Relaxed surfaces of MnAlCs2C6N6 (Fm-3m)

Miller indices refer to the conventional cell with roughly a = 10.0 Å. A slab's termination, or an adsorbate's site, needn't be the most stable one. Unless it was free, the lattice is the bulk crystal's, which may come from another functional.

A (100) slab (3 Al, 18 C, 6 Cs, 3 Mn and 18 N atoms), relaxed in r2SCAN+rVV10 with the first 16 atoms held:
48
Lattice="7.099 0 0 0 7.099 0 0 0 29.5511" pbc="T T F"
C 3.55 3.55 13.21
N 0 0 13.277
Cs 3.55 0 13.831
Cs 0 3.55 13.831
N 3.55 3.55 14.386
C 0 0 14.453
Mn 0 0 16.341
C 1.335 1.335 16.341
C 5.764 1.335 16.341
N 2.167 2.167 16.341
N 4.932 2.167 16.341
Al 3.55 3.55 16.341
N 2.167 4.932 16.341
N 4.932 4.932 16.341
C 1.335 5.764 16.341
C 5.764 5.764 16.341
C 0 0 8.159
N 3.55 3.55 8.206
Cs 3.55 0 8.95
Cs 0 3.55 8.95
N 0 0 9.328
C 3.55 3.55 9.381
Al 0 0 11.327
N 1.382 1.382 11.305
N 5.717 1.382 11.305
C 2.216 2.216 11.318
C 4.883 2.216 11.318
Mn 3.55 3.55 11.333
C 2.216 4.883 11.318
C 4.883 4.883 11.318
N 1.382 5.717 11.305
N 5.717 5.717 11.305
C 0 0 18.183
N 3.55 3.55 18.319
Cs 3.55 0 18.939
Cs 0 3.55 18.939
N 0 0 19.361
C 3.55 3.55 19.505
Al 0 0 21.217
Mn 3.55 3.55 21.326
C 2.193 2.193 21.434
C 4.906 2.193 21.434
C 2.193 4.906 21.434
C 4.906 4.906 21.434
N 1.36 1.36 21.469
N 5.739 1.36 21.469
N 1.36 5.739 21.469
N 5.739 5.739 21.469

A (110) slab (3 Al, 18 C, 6 Cs, 3 Mn and 18 N atoms), relaxed in r2SCAN+rVV10:
48
Lattice="7.099 0 0 0 10.0395 0 0 0 27.8125" pbc="T T F"
N 2.027 0 7.998
N 5.072 0 7.998
C 1.27 0 8.888
C 5.829 0 8.888
Cs 3.55 2.083 9.76
Cs 3.55 7.956 9.76
N 0 3.172 10.124
N 0 6.868 10.124
C 0 1.972 10.227
C 0 8.067 10.227
Mn 0 0 10.352
Al 0 5.02 10.653
C 1.346 0 11.662
C 5.753 0 11.662
N 1.504 5.02 11.674
N 5.595 5.02 11.674
N 2.168 0 12.515
N 4.931 0 12.515
C 2.279 5.02 12.563
C 4.82 5.02 12.563
Al 3.55 0 13.906
N 3.55 1.954 13.906
Cs 0 2.207 13.906
C 3.55 3.122 13.906
Mn 3.55 5.02 13.906
C 3.55 6.918 13.906
Cs 0 7.832 13.906
N 3.55 8.085 13.906
C 2.279 5.02 15.25
C 4.82 5.02 15.25
N 2.168 0 15.298
N 4.931 0 15.298
N 1.504 5.02 16.139
N 5.595 5.02 16.139
C 1.346 0 16.15
C 5.753 0 16.15
Al 0 5.02 17.16
Mn 0 0 17.46
C 0 1.972 17.585
C 0 8.067 17.585
N 0 3.172 17.688
N 0 6.868 17.688
Cs 3.55 2.083 18.052
Cs 3.55 7.956 18.052
C 1.27 0 18.925
C 5.829 0 18.925
N 2.027 0 19.814
N 5.072 0 19.814

A (410) slab (9 Al, 54 C, 18 Cs, 9 Mn and 54 N atoms), relaxed in r2SCAN+rVV10 with the first 64 atoms held:
144
Lattice="10.0395 0 0 -5.0198 20.697 0 0 0 29.8357" pbc="T T F"
C 5.02 6.702 12.838
N 0 6.767 12.855
N 0 15.084 12.918
C 5.02 15.068 12.983
Cs -2.51 17.653 12.989
Cs 2.51 17.653 12.989
C 5.02 20.239 12.995
N 5.02 7.843 13.123
C 0 7.908 13.14
N 0 20.223 13.06
C -1.888 9.74 13.598
Mn 0 9.74 13.598
C 1.888 9.74 13.598
N 3.064 9.74 13.598
Al 5.02 9.74 13.598
N 6.975 9.74 13.598
C 0 11.572 14.056
N 5.02 11.637 14.072
N 5.02 19.954 14.135
Cs 2.51 1.826 14.206
Cs 7.53 1.826 14.206
C 5.02 4.412 14.212
C 0 19.938 14.201
N 0 4.396 14.277
N 0 12.713 14.341
C 5.02 12.778 14.357
C -3.132 14.61 14.815
N -1.956 14.61 14.815
Al 0 14.61 14.815
N 1.956 14.61 14.815
C 3.132 14.61 14.815
Mn 5.02 14.61 14.815
C 5.02 16.442 15.273
N 0 16.507 15.289
C 0 4.11 15.418
N 5.02 4.127 15.353
Cs 2.51 6.696 15.424
Cs 7.53 6.696 15.424
C 0 9.282 15.43
N 5.02 9.265 15.495
C 0 17.648 15.575
N 5.02 17.582 15.558
N -3.064 19.48 16.033
C -1.888 19.48 16.033
Mn 0 19.48 16.033
C 1.888 19.48 16.033
N 3.064 19.48 16.033
Al 5.02 19.48 16.033
C 5.02 0.614 16.491
N 0 0.68 16.507
N 0 8.997 16.57
C 5.02 8.98 16.636
Cs -2.51 11.566 16.641
Cs 2.51 11.566 16.641
C 5.02 14.152 16.647
N 0 14.135 16.712
C 0 1.821 16.792
N 5.02 1.755 16.776
Mn 0 3.652 17.25
C 1.888 3.652 17.25
N 3.064 3.652 17.25
Al 5.02 3.652 17.25
N 6.975 3.652 17.25
C 8.151 3.652 17.25
N 0 1.411 8.364
C 0 0.768 9.347
Cs 2.342 3.172 9.423
Cs 7.698 3.172 9.423
C 0 5.805 9.354
N 5.02 5.758 9.384
N 0 5.43 10.462
C 5.02 5.423 10.508
C 5.02 10.476 10.527
N 5.02 17.725 10.512
N 0 10.482 10.563
Cs 2.479 7.97 10.66
Cs 7.561 7.97 10.66
C 5.02 18.88 10.683
N -1.855 20.619 10.965
N 1.855 20.619 10.965
C -3.054 20.679 11.056
C 3.054 20.679 11.056
Mn 0 0.075 11.18
Al 5.02 0.232 11.374
N 5.02 2.037 11.37
C 0 1.864 11.655
C 0 10.215 11.708
N 5.02 10.211 11.666
C 5.02 3.146 11.811
Cs -2.566 12.828 11.847
Cs 2.566 12.828 11.847
N 5.02 15.057 11.81
C 0 15.427 11.801
N 0 3.027 11.886
Al 0 4.877 12.406
N 1.958 4.905 12.363
C 3.133 4.891 12.374
Mn 5.02 4.865 12.38
C 6.906 4.891 12.374
N 8.081 4.905 12.363
C 0 5.451 17.807
C 0 13.729 17.825
N 5.02 13.842 17.785
Cs -2.625 16.334 17.846
Cs 2.625 16.334 17.846
C 0 19.122 17.84
N 5.02 5.4 18.003
N 5.02 18.954 17.961
C 5.02 6.574 18.115
N 0 6.575 18.155
Al 0 8.436 18.343
Mn 5.02 8.477 18.391
N -1.937 8.421 18.518
N 1.937 8.421 18.518
C 3.112 8.444 18.486
C 6.927 8.444 18.486
C 5.02 10.277 18.98
N 0 18.948 19.011
C 0 3.198 19.129
C 5.02 18.558 19.082
N 0 10.156 19.173
C 0 11.317 19.314
N 5.02 11.402 19.328
Cs 2.064 0.689 19.438
Cs 7.976 0.689 19.438
Mn 0 13.223 19.576
Al 5.02 13.293 19.56
N -3.084 13.225 19.75
C -1.911 13.205 19.696
C 1.911 13.205 19.696
N 3.084 13.225 19.75
C 0 14.991 19.98
N 0 16.168 20.138
N 0 2.854 20.247
N 5.02 15.011 20.369
C 5.02 16.18 20.528
Al 0 17.923 20.523
Mn 5.02 18.043 20.834
C -3.038 18.096 20.956
C 3.038 18.096 20.956
N -1.848 18.173 21.013
N 1.848 18.173 21.013
C 5.02 19.836 21.563
N 0 0.219 22.009

A (210) slab (5 Al, 30 C, 10 Cs, 5 Mn and 30 N atoms), relaxed in r2SCAN+rVV10 with the first 36 atoms held:
80
Lattice="10.0395 0 0 -5.0198 11.2245 0 0 0 29.4707" pbc="T T F"
N 0 7.609 12.301
C 5.02 7.579 12.361
C 0 3.934 12.65
N 5.02 3.994 12.68
Cs -2.51 10.102 12.928
Cs 2.51 10.102 12.928
N 0 4.986 13.176
C 5.02 5.046 13.206
C 0 1.4 13.494
N 5.02 1.37 13.554
N -1.956 6.735 14.05
Al 0 6.735 14.05
N 1.956 6.735 14.05
C 3.132 6.735 14.05
Mn 5.02 6.735 14.05
C 6.908 6.735 14.05
N 0 0.875 14.546
C 5.02 0.844 14.606
C 5.02 8.424 14.895
N 0 8.484 14.925
Cs 2.51 3.367 15.173
Cs 7.53 3.367 15.173
N 5.02 9.475 15.421
C 0 9.536 15.451
C 5.02 5.89 15.739
N 0 5.86 15.799
Al 0 0 16.295
N 1.956 0 16.295
C 3.132 0 16.295
Mn 5.02 0 16.295
C 6.908 0 16.295
N 8.084 0 16.295
N 5.02 5.364 16.791
C 0 5.334 16.851
C 5.02 1.689 17.14
N 0 1.749 17.17
N 0 6.524 7.85
C 0 7.469 8.539
N 0 3.619 9.037
N -3.163 8.926 9.361
N 3.163 8.926 9.361
C -1.979 9.012 9.482
C 1.979 9.012 9.482
Mn 0 9.054 9.651
Al 5.02 9.151 9.835
C 0 3.08 10.074
Cs -2.1 5.573 10.278
Cs 2.1 5.573 10.278
C 0 10.792 10.383
N 5.02 10.829 10.416
N 5.02 0.662 10.828
C 0 0.653 10.962
N 5.02 8.019 11.268
C 0 8.201 11.268
C 1.916 2.316 11.744
C 8.124 2.316 11.744
N 3.094 2.396 11.674
N 6.945 2.396 11.674
Mn 0 2.247 11.825
Al 5.02 2.213 11.915
Cs -2.193 7.975 17.642
Cs 2.193 7.975 17.642
C 0 2.816 17.68
N 5.02 2.666 17.805
N 5.02 10.283 18.051
C 0 10.609 18.145
Al 5.02 4.398 18.318
Mn 0 4.47 18.54
C -1.971 4.531 18.688
C 1.971 4.531 18.688
N 3.168 4.577 18.804
N 6.872 4.577 18.804
C 5.02 9.633 19.022
N 0 10.493 19.312
C 0 6.205 19.428
Cs 2.329 1.058 19.661
Cs 7.71 1.058 19.661
N 0 7.311 19.81
C 0 3.424 20.195
N 0 2.612 21.042
